Relaxed point defects in Li7NbO6 (R3)

Each is one defect in a periodic cell, named by the atoms that it adds and removes. Nearby atoms may have rearranged, and its site needn't be the most stable one. Unless it was free, the lattice is the bulk crystal's, which may come from another functional.

One O vacancy (Li42Nb6O35, charge +2), loosely relaxed in r2SCAN:
83
Lattice="-2.758 7.9618 -4.8586 -5.5161 6.3694 4.8586 5.5161 6.3694 4.8586" pbc="T T T"
O -2.112 9.781 -3.451
Li -1.087 8.255 -2.974
Li -3.74 9.151 -2.832
Li -1.553 6.251 -1.503
Li -1.91 9.869 -1.465
O -1.137 8.113 -1.034
O -3.737 9.276 -0.989
O -0.684 11.236 -1.016
O -3.902 12.899 -1.042
O -0.999 4.458 -0.813
Li -4.085 11.014 -0.606
Nb 0.244 3.17 0.023
Li 0.024 9.576 -0.004
Nb -2.743 7.923 0.183
Nb 0 12.758 0.168
Nb -5.588 12.855 0.168
O -4.401 7.993 1.337
O -1.914 9.333 1.338
O -4.715 11.336 1.3
O 0.76 11.313 1.327
O -1.628 12.817 1.325
O 0.736 4.492 1.409
O -2.015 6.54 1.393
O 1.135 7.998 1.359
O -7.136 12.788 1.4
O 0.858 14.118 1.366
O -4.713 14.157 1.362
O -1.972 16.118 1.388
Li -6.635 10.917 1.62
Li -3.849 6.137 1.844
Li 1.633 6.113 1.835
Li -0.631 7.949 1.843
Li -3.777 9.806 1.76
Li 1.744 9.812 1.821
Li -1.109 10.942 1.789
Li 2.105 12.685 1.843
Li -3.406 12.755 1.797
Li 2.138 3.204 1.936
Li -0.945 5.178 1.869
Li -1.024 14.603 1.857
Li -3.846 15.724 1.851
Li -4.301 7.825 3.205
Li -4.666 11.514 3.231
Li 3.546 6.659 3.286
Li 1.233 7.9 3.313
Li -1.964 9.358 3.276
Li 3.485 9.357 3.32
Li 0.802 11.418 3.259
Li -1.556 12.676 3.273
Li -4.832 14.136 3.327
Li 0.684 4.549 3.376
Li -1.905 6.701 3.355
Li 0.663 14.047 3.389
Li -1.953 16.199 3.384
Li -4.286 17.447 3.365
O -3.793 9.699 3.745
O 1.78 6.117 3.802
O -3.763 6.154 3.823
O -0.652 8.059 3.834
O 1.67 9.729 3.83
O -0.94 10.904 3.807
O -3.453 12.809 3.803
O 2.071 12.811 3.815
O -1.142 14.474 3.818
O -3.737 15.662 3.836
O -3.877 19.305 3.814
O 4.839 8.075 3.855
O -0.701 17.611 3.901
Li 0.056 6.391 4.821
Li 5.392 6.389 4.837
Li 2.536 11.238 4.793
Li -2.543 11.264 4.874
Li -0.115 15.765 4.855
Nb 0.013 9.551 5.034
Nb -2.797 14.299 5.025
O -1.607 9.644 6.206
O 0.933 10.913 6.221
O -2.023 12.847 6.182
O -1.889 15.655 6.213
Li -0.987 11.41 6.719
Li -0.671 14.228 6.657
Li 2.011 9.518 6.888
Li 0.674 10.931 8.217

One O vacancy (Li42Nb6O35, charge +1, atomic moments summing to 0.4 μB), loosely relaxed in r2SCAN:
83
Lattice="-2.758 7.9618 -4.8586 -5.5161 6.3694 4.8586 5.5161 6.3694 4.8586" pbc="T T T"
O -2.082 9.756 -3.467
Li -1.084 8.243 -2.973
Li -3.837 9.294 -2.895
Li -1.54 6.275 -1.515
Li -1.923 9.848 -1.495
O -0.958 4.504 -1.007
O -1.124 8.12 -1.023
O -3.733 9.265 -0.992
O -0.693 11.234 -1.023
O -3.881 12.922 -1.003
Li -4.115 11.023 -0.725
Li 0.007 9.568 -0.004
Nb 0.122 3.178 0.076
Nb -2.745 7.927 0.189
Nb -5.585 12.823 0.176
Nb -0.003 12.753 0.17
O -4.706 11.323 1.282
O 0.756 11.317 1.342
O -1.617 12.814 1.341
O 0.753 4.519 1.393
O -2.002 6.517 1.379
O -4.382 7.991 1.363
O 1.144 8.015 1.355
O -1.907 9.321 1.359
O -7.139 12.784 1.395
O -4.719 14.141 1.379
O 0.865 14.115 1.364
O -1.981 16.111 1.378
Li -3.849 6.132 1.849
Li 1.62 6.131 1.827
Li -3.776 9.806 1.796
Li 1.747 9.822 1.824
Li -6.592 10.905 1.779
Li -1.104 10.93 1.821
Li -3.405 12.743 1.801
Li -3.855 15.713 1.845
Li 2.12 3.184 1.895
Li -1.037 5.036 1.897
Li -0.625 7.927 1.85
Li 2.109 12.689 1.855
Li -1.017 14.608 1.852
Li -1.899 6.68 3.345
Li 3.555 6.654 3.296
Li -4.302 7.86 3.269
Li 1.228 7.901 3.32
Li -1.998 9.349 3.315
Li 3.473 9.346 3.328
Li 0.811 11.426 3.295
Li -4.661 11.475 3.258
Li -1.549 12.675 3.296
Li -4.824 14.128 3.333
Li -4.302 17.446 3.348
Li 0.692 4.566 3.351
Li 0.698 14.075 3.362
Li -1.935 16.221 3.353
O -3.751 6.147 3.823
O 1.785 6.122 3.811
O -0.658 8.053 3.834
O 4.822 8.054 3.845
O -3.83 9.731 3.784
O 1.656 9.733 3.82
O -0.951 10.905 3.821
O -3.445 12.821 3.804
O 2.078 12.807 3.827
O -1.124 14.485 3.818
O -3.733 15.674 3.831
O -3.88 19.292 3.818
O -0.69 17.619 3.871
Li 0.042 6.388 4.824
Li -2.628 11.219 4.848
Li 2.654 11.205 4.782
Li 5.4 6.402 4.864
Li -0.108 15.802 4.864
Nb 0.02 9.555 5.039
Nb -2.778 14.315 5.016
O -1.611 9.628 6.209
O 0.893 10.915 6.23
O -2.024 12.868 6.191
O -1.883 15.67 6.207
Li -1.012 11.408 6.709
Li -0.657 14.245 6.687
Li 2.135 9.535 6.812
Li 0.682 10.927 8.201

One Li vacancy (Li41Nb6O36, charge -1), loosely relaxed in r2SCAN:
83
Lattice="-2.758 7.9618 -4.8586 -5.5161 6.3694 4.8586 5.5161 6.3694 4.8586" pbc="T T T"
Li -3.816 9.335 -3.057
Li -1.519 6.287 -1.535
Li -1.886 9.866 -1.537
Li -4.231 11.055 -1.529
O -0.687 11.281 -1.061
O -3.843 12.898 -1.06
O -1.045 4.499 -0.991
O -1.059 8.108 -1.014
O -3.688 9.274 -1.042
Li 0.09 9.536 -0.008
Li -5.489 9.638 -0.041
Nb 0.021 3.216 0.096
Li -2.791 14.194 0.096
Nb -2.747 7.984 0.18
Nb -5.489 12.681 0.169
Nb -0.029 12.733 0.203
Li 0.539 6.311 0.44
O -4.748 11.198 1.19
O 0.833 4.634 1.258
O -1.875 6.543 1.336
O 1.072 8.052 1.289
O 0.779 1.799 1.372
O -1.595 3.2 1.365
O -4.323 7.97 1.391
O -1.927 9.348 1.387
O 0.744 11.291 1.39
O -7.086 12.764 1.373
O -1.637 12.752 1.442
O -4.607 14.053 1.354
O 0.887 14.076 1.396
O -1.991 16.086 1.374
Li 2.114 3.172 1.805
Li -3.797 6.121 1.835
Li 2.139 12.654 1.837
Li -6.532 14.595 1.802
Li -1.093 4.948 1.883
Li -0.676 8.027 1.916
Li 1.725 9.823 1.868
Li -1.096 10.921 1.887
Li -1.03 14.58 1.859
Li -3.835 15.695 1.853
Li -3.826 9.808 1.954
Li -6.486 10.906 1.954
Li -3.499 12.504 2.017
Li 0.835 4.767 3.147
Li 1.186 7.757 3.241
Li -1.884 6.639 3.332
Li 3.527 6.614 3.265
Li 0.726 14.104 3.335
Li -4.738 14.158 3.272
Li -1.929 16.212 3.332
Li -4.305 17.457 3.33
Li -4.29 7.808 3.379
Li -2.053 9.334 3.389
Li 3.423 9.287 3.373
Li 0.816 11.437 3.357
Li -1.563 12.667 3.405
O -3.704 6.076 3.806
O -0.688 8.033 3.834
O 4.831 8.028 3.821
O 1.617 9.676 3.807
O -1.106 14.519 3.839
O -3.697 15.699 3.82
O -0.675 17.597 3.765
O -3.886 19.27 3.826
O -3.835 9.595 3.863
O -0.985 10.889 3.856
O 2.096 12.812 3.852
O 1.8 6.16 4.002
O -3.497 12.862 3.952
Li 5.435 6.341 4.806
Li 2.733 11.118 4.83
Li -2.965 11.174 4.813
Nb 0.007 9.52 5.041
Nb -2.708 14.345 5.105
O -1.597 9.582 6.231
O 0.889 10.916 6.187
O -1.876 12.988 6.206
O -1.918 15.741 6.277
Li -1.029 11.408 6.642
Li 2.145 9.485 6.697
Li -0.597 14.332 6.735
Li 0.707 10.917 8.167

One Nb vacancy (Li42Nb5O36, charge -5), loosely relaxed in r2SCAN:
83
Lattice="-2.758 7.9618 -4.8586 -5.5161 6.3694 4.8586 5.5161 6.3694 4.8586" pbc="T T T"
Li -2.725 8.034 -4.796
O -2.028 9.584 -3.584
Li -1.147 8.174 -2.778
Li -3.777 9.326 -2.78
Li -4.378 11.152 -1.546
Li -2.031 12.411 -1.461
O -0.928 4.445 -1.023
O -0.843 8.144 -1.015
O -3.883 9.56 -0.981
O -0.576 11.276 -0.985
O -3.841 12.896 -1.008
Li -1.748 6.586 -0.659
Li -2.101 9.44 -0.597
Li 0.021 9.584 -0.098
Li -2.819 14.284 0.019
Li -2.622 4.782 0.079
Li -5.533 9.663 0.069
Nb 0.025 3.078 0.164
Nb -5.559 12.832 0.188
Nb 0.086 12.788 0.199
Li -3.717 6.47 0.983
Li -0.96 7.869 0.975
Li -3.59 9.59 1.033
O 0.948 14.202 1.233
O -1.623 3.202 1.34
O -1.87 6.282 1.266
O 1.086 7.969 1.305
O -4.616 8.058 1.29
O -1.753 9.534 1.296
O -4.823 11.32 1.334
O -7.18 12.868 1.288
O 0.901 4.428 1.426
O 0.832 11.383 1.381
O -1.529 12.865 1.414
O -4.545 14.08 1.378
O -1.968 16.11 1.438
Li 1.62 6.085 1.822
Li -3.347 12.583 1.808
Li -0.934 4.938 1.87
Li 1.639 9.773 1.852
Li -1.014 10.996 1.866
Li -3.833 15.688 1.891
Li 2.036 2.932 1.993
Li -6.724 11.085 1.954
Li -0.837 14.642 1.979
Li 2.126 12.828 2.079
Li -1.91 6.618 3.075
Li -4.298 7.892 3.079
Li -2.044 9.304 3.093
Li 0.956 7.822 3.189
Li -4.662 11.252 3.21
Li 3.556 6.679 3.327
Li -4.759 14.014 3.28
Li -4.245 17.508 3.321
Li 3.416 9.338 3.363
Li 0.852 11.365 3.368
Li -1.46 12.692 3.405
Li -1.901 16.277 3.378
O 1.759 6.111 3.81
O 4.777 8.028 3.795
O 1.563 9.565 3.793
O -3.391 12.778 3.825
O -3.681 15.715 3.829
O -0.757 17.738 3.785
O -3.65 6.235 3.88
O -3.851 9.648 3.895
O -0.976 10.881 3.866
O 1.971 12.607 3.873
O -1.159 14.539 3.894
O -0.771 8.004 3.966
Li 1.08 14.201 4.256
Li -2.789 10.96 4.874
Nb -0.037 9.502 5.037
Nb -2.792 14.338 5.042
O 0.828 10.929 6.155
O -2.041 12.924 6.245
O -1.65 9.591 6.26
O -2.028 15.756 6.258
Li 2.102 9.571 6.701
Li -1.008 11.445 6.653
Li -0.731 14.365 6.729
Li 0.82 11.188 8.025
O -1.076 11.361 8.616

One Nb vacancy (Li42Nb5O36, charge -4, atomic moments summing to 0.9 μB), loosely relaxed in r2SCAN:
83
Lattice="-2.758 7.9618 -4.8586 -5.5161 6.3694 4.8586 5.5161 6.3694 4.8586" pbc="T T T"
Li -2.721 8.031 -4.798
O -2.036 9.595 -3.561
Li -1.137 8.182 -2.773
Li -3.79 9.317 -2.786
Li -4.386 11.16 -1.526
O -0.936 4.456 -1.007
O -0.848 8.12 -0.995
O -0.584 11.265 -0.965
O -3.849 12.908 -1.026
O -3.901 9.536 -0.937
Li -1.701 6.52 -0.697
Li -2.088 9.435 -0.589
Li 0.042 9.579 -0.095
Li -2.806 14.292 0.012
Li -2.655 4.724 0.07
Li -5.594 9.712 0.074
Nb 0.032 3.081 0.165
Nb -5.568 12.849 0.186
Nb 0.088 12.791 0.196
Li -3.756 6.424 0.993
Li -0.945 7.858 0.983
Li -3.594 9.679 1.082
O -4.593 8.088 1.246
O -1.902 6.265 1.253
O 1.091 7.967 1.309
O -1.761 9.515 1.301
O -4.823 11.328 1.326
O -7.175 12.877 1.301
O 0.945 14.188 1.261
O -1.613 3.181 1.359
O 0.902 4.434 1.415
O 0.837 11.393 1.399
O -1.537 12.858 1.401
O -4.565 14.087 1.375
O -1.975 16.112 1.432
Li 1.644 6.084 1.828
Li -3.354 12.602 1.806
Li -0.935 4.925 1.856
Li 1.653 9.781 1.854
Li -1.01 10.992 1.86
Li -3.838 15.691 1.889
Li 2.043 2.944 2.003
Li -6.723 11.082 1.954
Li -0.86 14.635 1.965
Li 2.131 12.824 2.068
Li -1.906 6.629 3.088
Li -4.278 7.907 3.087
Li -2.032 9.317 3.113
Li 0.986 7.829 3.197
Li -4.663 11.275 3.218
Li 3.574 6.679 3.325
Li -4.753 14.02 3.282
Li -4.245 17.505 3.329
Li 0.732 4.462 3.4
Li 3.43 9.329 3.358
Li 0.846 11.361 3.374
Li -1.48 12.684 3.391
Li -1.91 16.272 3.37
O 1.773 6.11 3.813
O 4.819 8.029 3.77
O 1.579 9.583 3.804
O -3.395 12.782 3.824
O -3.682 15.705 3.827
O -0.756 17.733 3.792
O -3.655 6.236 3.854
O -0.76 8.012 3.945
O -3.853 9.65 3.882
O -0.972 10.881 3.864
O 1.982 12.612 3.893
O -1.141 14.531 3.889
Li 0.987 14.168 4.189
Li -2.785 10.965 4.87
Nb -0.041 9.498 5.042
Nb -2.793 14.331 5.035
O 0.832 10.945 6.148
O -2.02 12.932 6.244
O -2.013 15.757 6.248
O -1.648 9.593 6.26
Li 2.1 9.566 6.703
Li -1.015 11.435 6.657
Li -0.736 14.376 6.705
Li 0.81 11.172 8.027
O -1.076 11.36 8.626

One interstitial O atom (Li42Nb6O37, charge -2), loosely relaxed in r2SCAN:
85
Lattice="-2.758 7.9618 -4.8586 -5.5161 6.3694 4.8586 5.5161 6.3694 4.8586" pbc="T T T"
O -2.113 9.668 -3.532
Li -3.867 8.671 -2.919
Li -4.529 11.039 -1.78
Li -1.671 6.301 -1.57
Li -2.031 9.917 -1.576
O -0.935 4.569 -1.083
O -1.142 8.179 -1.068
O -3.929 12.88 -1.07
O -3.759 9.268 -1.048
O -0.771 11.29 -1.037
Li 1.156 11.04 -0.934
O 1.722 12.911 -0.845
O -3.341 6.366 -0.616
Li -2.671 4.679 0.01
Li -5.469 9.6 -0.019
Li -0.214 9.663 0.037
Li -2.738 14.402 0.076
Nb -0.006 3.186 0.175
Nb -2.685 7.997 0.218
Nb -5.487 12.746 0.162
Nb -0.052 13.005 0.298
O 0.379 14.975 0.501
O 0.728 11.078 1.055
Li 2.248 12.265 1.075
O -1.671 3.435 1.225
O 0.858 4.552 1.316
O -4.384 8.117 1.324
O -4.67 14.177 1.349
O 1.118 8.005 1.397
O -1.882 9.431 1.385
O -4.693 11.386 1.397
O -7.088 12.801 1.396
O -1.718 12.899 1.358
O -1.89 6.719 1.543
Li -0.985 5.144 1.828
Li 1.631 6.147 1.843
Li -3.789 6.183 1.764
Li -3.745 9.888 1.847
Li -6.523 10.951 1.844
Li -1.058 11.014 1.775
Li -6.556 14.6 1.818
Li -3.918 15.837 1.84
Li 1.635 9.748 1.917
Li -3.445 12.784 1.906
Li 2.135 3.25 1.954
Li -0.636 8.055 1.969
Li -0.96 14.68 1.973
O 0.854 13.286 2.089
Li 0.937 11.672 3.093
Li -4.23 7.977 3.243
Li 3.536 9.415 3.241
Li -2.011 9.435 3.35
Li -1.517 12.735 3.304
Li -4.83 14.165 3.326
Li -1.915 16.308 3.28
Li 0.649 4.526 3.381
Li -1.89 6.744 3.425
Li 1.149 7.864 3.399
Li -4.67 11.47 3.373
Li 3.493 6.845 3.485
O 1.617 6.047 3.693
O -6.092 8.147 3.686
O -0.877 10.991 3.742
O -3.706 6.16 3.827
O -3.833 9.771 3.824
O -3.441 12.857 3.849
Li 0.643 13.918 3.796
O -3.717 15.655 3.798
O -0.694 8.147 3.879
O 1.73 9.669 3.918
O -1.132 14.56 3.903
O -0.733 17.614 3.965
Li -5.456 6.535 4.677
Li -2.747 11.161 4.887
Nb -0.018 9.728 5.095
Nb -2.798 14.37 5.066
Li 2.463 8.669 5.528
O -1.695 9.722 6.127
O 0.699 8.202 6.219
O -1.962 15.772 6.226
O 0.693 11.076 6.265
O -2.019 12.943 6.256
Li -0.636 14.281 6.654
Li -1.159 11.409 6.918
Li 0.774 10.945 8.137

One interstitial O atom (Li42Nb6O37, charge -1, atomic moments summing to 0.9 μB), loosely relaxed in r2SCAN:
85
Lattice="-2.758 7.9618 -4.8586 -5.5161 6.3694 4.8586 5.5161 6.3694 4.8586" pbc="T T T"
O -2.048 9.726 -3.503
Li -3.758 8.954 -2.934
Li -4.513 11.063 -1.726
Li -1.738 6.308 -1.591
Li -1.986 9.92 -1.51
O -0.953 4.572 -1.055
O -1.157 8.176 -1.052
O -3.898 12.905 -1.066
O -3.755 9.288 -1.043
O -0.73 11.313 -1.029
O -3.432 6.4 -0.675
Li -5.464 9.575 -0.011
Li -0.034 9.681 0.026
Li -2.75 4.715 0.089
Nb -0.022 3.211 0.177
Nb -2.708 8.003 0.226
Nb -5.474 12.744 0.171
Nb -0.074 12.866 0.249
O 0.315 14.862 0.653
Li 2.334 12.13 0.883
O 0.695 11.121 1.202
O -1.664 3.366 1.268
O 0.853 4.578 1.326
O 1.111 8.032 1.386
O -4.391 8.129 1.36
O -1.912 9.418 1.399
O -4.683 11.391 1.414
O -7.075 12.799 1.382
O -1.63 12.837 1.44
O -4.65 14.165 1.365
O -1.931 6.679 1.489
Li -1.01 5.127 1.829
Li -3.842 6.216 1.77
Li 1.644 6.173 1.836
Li -1.087 10.973 1.846
Li -6.552 14.604 1.841
Li -3.899 15.779 1.845
Li 2.081 3.192 1.887
Li -0.658 8.033 1.927
Li -3.762 9.884 1.874
Li -6.503 10.951 1.863
Li -3.413 12.772 1.913
O 1.122 13.419 1.864
Li 1.642 9.749 1.958
Li -1.122 14.634 1.951
Li 0.934 11.629 3.149
Li 0.659 4.551 3.326
Li -4.257 7.964 3.288
Li 3.515 9.423 3.269
Li -1.894 16.317 3.286
Li -1.925 6.729 3.378
Li 1.127 7.87 3.374
Li -2.041 9.407 3.352
Li -4.685 11.504 3.382
Li -1.555 12.696 3.407
Li -4.846 14.153 3.352
Li -4.367 17.495 3.426
Li 3.523 6.783 3.505
Li 0.682 14.002 3.612
O 1.652 6.063 3.718
O -3.707 6.156 3.822
O -3.854 9.776 3.847
O -0.919 10.958 3.802
O -3.737 15.709 3.817
O -0.718 8.136 3.869
O 1.718 9.643 3.947
O -3.446 12.877 3.87
O -1.129 14.544 3.88
O -0.72 17.613 3.976
O -3.804 19.271 3.97
Li -5.415 6.446 4.737
Li -0.059 6.455 4.862
Li -2.804 11.164 4.9
Nb -0.032 9.69 5.102
Nb -2.799 14.41 5.062
Li 2.446 8.652 5.575
O 0.677 8.172 6.218
O -1.666 9.701 6.248
O 0.738 11.049 6.229
O -1.968 15.793 6.238
O -2.013 12.981 6.264
Li -0.647 14.318 6.692
Li -1.097 11.479 6.851
Li 0.825 10.935 8.1
O -0.625 14.488 8.617

One interstitial Nb atom (Li42Nb7O36, charge +5), loosely relaxed in r2SCAN:
85
Lattice="-2.758 7.9618 -4.8586 -5.5161 6.3694 4.8586 5.5161 6.3694 4.8586" pbc="T T T"
Li -3.823 9.357 -2.958
Li -1.112 8.098 -2.944
Li -1.827 9.913 -1.777
Li -1.525 6.271 -1.57
Li -4.364 11.1 -1.578
O -1.045 8.142 -1.061
O -0.878 4.558 -0.999
O -3.374 6.492 -0.972
O -3.617 9.412 -1.02
O -0.808 11.352 -1.046
O 1.554 12.807 -0.971
O -3.896 12.874 -0.905
Li -0.017 9.663 -0.117
Li -2.572 11.695 -0.077
Li -5.383 9.676 0.012
Nb 0.025 3.083 0.099
Nb -2.652 8.037 0.129
Nb -5.62 12.743 0.11
Li -2.389 4.959 0.199
Li -3.145 14.461 0.156
Li 0.256 6.372 0.446
Nb 0.01 12.863 0.407
O 0.797 1.634 1.204
O 1.046 4.663 1.273
O -1.759 6.557 1.3
O 1.027 7.919 1.349
O -4.34 7.986 1.261
O -1.879 9.433 1.345
O -4.762 11.328 1.298
O -7.235 12.738 1.304
O -4.8 14.272 1.317
O -1.475 3.293 1.382
O 0.853 11.341 1.369
O -1.714 12.731 1.359
O 0.73 14.187 1.549
O -2.128 16.15 1.458
Li -3.694 6.145 1.767
Li -3.757 9.813 1.795
Li 1.586 9.676 1.925
Li -6.621 10.884 1.871
Li -3.567 12.822 1.894
Li -0.701 8.064 1.969
Li -0.956 10.906 1.968
Li 2.121 12.876 2.023
Li -1.182 14.617 1.98
Li -0.705 4.972 2.133
Li -3.932 16.02 2.173
Nb 2.618 4.561 2.366
Li -1.906 6.589 3.222
Li 1.207 7.593 3.226
Li -4.29 7.873 3.15
Li -4.679 11.348 3.207
Li -4.792 14.238 3.243
Li 3.749 6.696 3.346
Li -2.033 9.438 3.271
Li -1.679 12.672 3.279
Li 3.396 9.352 3.387
Li 1.018 11.423 3.423
Li -1.88 16.152 3.398
Li 0.67 14.148 3.536
O -3.718 6.151 3.746
O 2.012 6.036 3.801
O 4.861 8.085 3.762
O 1.569 9.509 3.796
O -3.815 9.645 3.819
O -0.778 17.62 3.803
O -0.889 8.076 3.923
O -0.917 10.992 3.899
O -3.605 12.832 3.865
O -1.159 14.363 3.982
O -3.671 15.712 4.006
Li -2.813 11.162 4.631
Li -5.342 6.406 4.828
Li -3.216 17.554 4.884
Nb 0.076 9.509 4.983
Nb -2.868 14.298 5.118
Li -2.838 8.097 5.264
Li -0.413 12.219 5.401
O 0.909 10.974 6.042
O -1.866 9.679 6.198
O -2.049 12.623 6.313
O -2.039 15.657 6.31
Li 2.149 9.561 6.671
Li -0.608 14.454 6.671
Li 0.524 11 7.898

One interstitial Nb atom (Li42Nb7O36, charge +4, atomic moments summing to 0.9 μB), loosely relaxed in r2SCAN:
85
Lattice="-2.758 7.9618 -4.8586 -5.5161 6.3694 4.8586 5.5161 6.3694 4.8586" pbc="T T T"
Li -3.858 9.336 -3.015
Li -1.113 8.096 -2.947
Li -1.854 9.896 -1.781
Li -1.549 6.271 -1.571
Li -4.375 11.087 -1.581
O -1.066 8.132 -1.056
O -0.865 4.578 -0.986
O -3.649 9.391 -1.035
O -0.886 11.288 -1.015
O -3.899 12.856 -0.895
Li -0.014 9.659 -0.112
Li -5.42 9.618 -0.001
Li -2.632 11.587 -0.003
Nb -2.679 8.029 0.121
Nb -5.616 12.737 0.122
Li -3.073 14.425 0.131
Nb 0.055 3.132 0.154
Li -2.404 4.95 0.216
Nb -0.046 12.798 0.315
Li 0.29 6.346 0.456
O 0.794 1.631 1.204
O 1.037 4.648 1.289
O -1.78 6.561 1.305
O 1.022 7.948 1.328
O -4.353 7.974 1.281
O -1.911 9.439 1.337
O -4.741 11.324 1.303
O 0.855 11.316 1.35
O -7.225 12.726 1.318
O -4.793 14.272 1.32
O -1.494 3.298 1.386
O -1.745 12.729 1.359
O -2.092 16.14 1.441
O 0.73 14.153 1.47
Li -3.691 6.155 1.794
Li -3.78 9.787 1.829
Li -0.714 8.072 1.946
Li 1.606 9.688 1.92
Li -6.601 10.887 1.886
Li -3.565 12.844 1.91
Li -1.14 14.592 1.925
Li -0.954 10.912 1.964
Li 2.079 12.842 1.962
Li -0.672 4.966 2.156
Li -3.904 15.993 2.157
Nb 2.684 4.574 2.442
Li -1.896 6.595 3.235
Li 1.18 7.655 3.216
Li -4.306 7.878 3.191
Li -4.657 11.358 3.218
Li -2.026 9.459 3.277
Li -1.684 12.674 3.273
Li -4.793 14.25 3.268
Li 3.719 6.763 3.374
Li 3.414 9.375 3.419
Li 1.005 11.412 3.394
Li 0.669 14.141 3.436
Li -1.874 16.132 3.373
O 1.976 6.105 3.772
O -3.711 6.152 3.763
O 4.872 8.118 3.79
O 1.566 9.539 3.801
O -3.799 9.649 3.826
O -0.782 17.62 3.807
O -3.917 19.205 3.841
O -0.869 8.081 3.908
O -0.911 11.008 3.901
O -3.607 12.839 3.871
O 2.118 12.863 3.873
O -1.148 14.38 3.952
O -3.656 15.715 3.994
Li -2.821 11.172 4.72
Li -5.39 6.408 4.825
Li -3.22 17.517 4.86
Nb 0.065 9.521 5.008
Nb -2.841 14.291 5.136
Li -2.816 8.131 5.288
Li -0.379 12.268 5.38
O 0.926 10.986 6.049
O -1.801 9.656 6.211
O -2.015 12.714 6.271
O -2.022 15.676 6.31
Li 2.146 9.553 6.667
Li -0.619 14.442 6.714
Li 0.557 11.009 7.906

O in place of one Li atom (Li41Nb6O37, charge +1), loosely relaxed in r2SCAN:
84
Lattice="-2.758 7.9618 -4.8586 -5.5161 6.3694 4.8586 5.5161 6.3694 4.8586" pbc="T T T"
O -1.954 9.725 -3.385
Li -3.864 9.335 -2.98
Li -1.006 8.244 -2.884
Li -1.582 6.318 -1.621
Li -4.357 11.089 -1.493
Li -1.914 9.883 -1.433
O -0.887 4.562 -1.157
O -1.121 8.137 -0.983
O -3.733 9.341 -1.009
O -0.658 11.225 -1.015
O -3.887 12.885 -0.984
Li 0.1 9.537 -0.038
Li -2.66 14.341 0.026
Nb -5.566 12.937 0.113
Li 2.673 14.236 0.06
Nb 0.158 3.068 0.239
Nb -2.758 7.991 0.194
Nb 0.004 12.723 0.183
O -1.566 3.292 1.275
O 0.914 4.564 1.329
O 1.144 8 1.338
O -7.224 12.94 1.255
O -2.007 6.538 1.353
O -4.409 8.033 1.351
O -1.956 9.34 1.408
O 0.796 11.313 1.375
O -1.606 12.762 1.371
O 0.864 14.116 1.358
O -1.955 16.037 1.364
O -4.682 14.037 1.452
Li -0.971 5.048 1.74
O -5.082 11.251 1.656
Li -3.897 6.163 1.78
Li -0.611 7.953 1.823
Li 2.217 3.196 1.918
Li 1.716 6.155 1.862
Li 1.715 9.771 1.888
Li -1.075 10.907 1.862
Li 2.068 12.731 1.893
Li -1.012 14.544 1.887
Li -3.808 15.631 1.941
Li -3.853 9.811 2.012
Li -3.377 12.657 1.983
O -5.365 11.698 3.041
Li -1.844 6.686 3.238
Li 0.715 4.559 3.334
Li -4.33 7.854 3.27
Li 1.258 7.88 3.335
Li 3.524 9.379 3.304
Li 0.851 11.398 3.339
Li 0.736 14.116 3.328
Li -1.867 16.18 3.321
Li 3.61 6.661 3.368
Li -2.015 9.301 3.357
Li -1.433 12.653 3.413
Li -4.248 17.433 3.375
Li -4.849 13.861 3.482
O 1.797 6.095 3.836
O -3.682 6.172 3.76
O -0.642 8.014 3.827
O 2.069 12.828 3.845
O -1.041 14.515 3.849
O -3.856 19.265 3.833
O 4.871 8.045 3.878
O -3.802 9.537 3.905
O 1.689 9.709 3.86
O -0.942 10.849 3.854
O -3.248 12.868 3.853
O -3.677 15.687 3.861
O -0.685 17.611 4.027
Li -3.06 11.179 4.673
Li 2.582 11.186 4.932
Li 0.039 15.72 4.912
Nb -0.004 9.509 5.041
Nb -2.723 14.326 5.04
Li -1.552 17.395 5.846
O 0.91 10.887 6.224
O -1.539 9.532 6.283
O -1.964 12.96 6.298
O -1.907 15.701 6.257
Li 2.165 9.439 6.567
Li -1.062 11.403 6.65
Li -0.668 14.316 6.762
Li 0.69 10.897 8.137
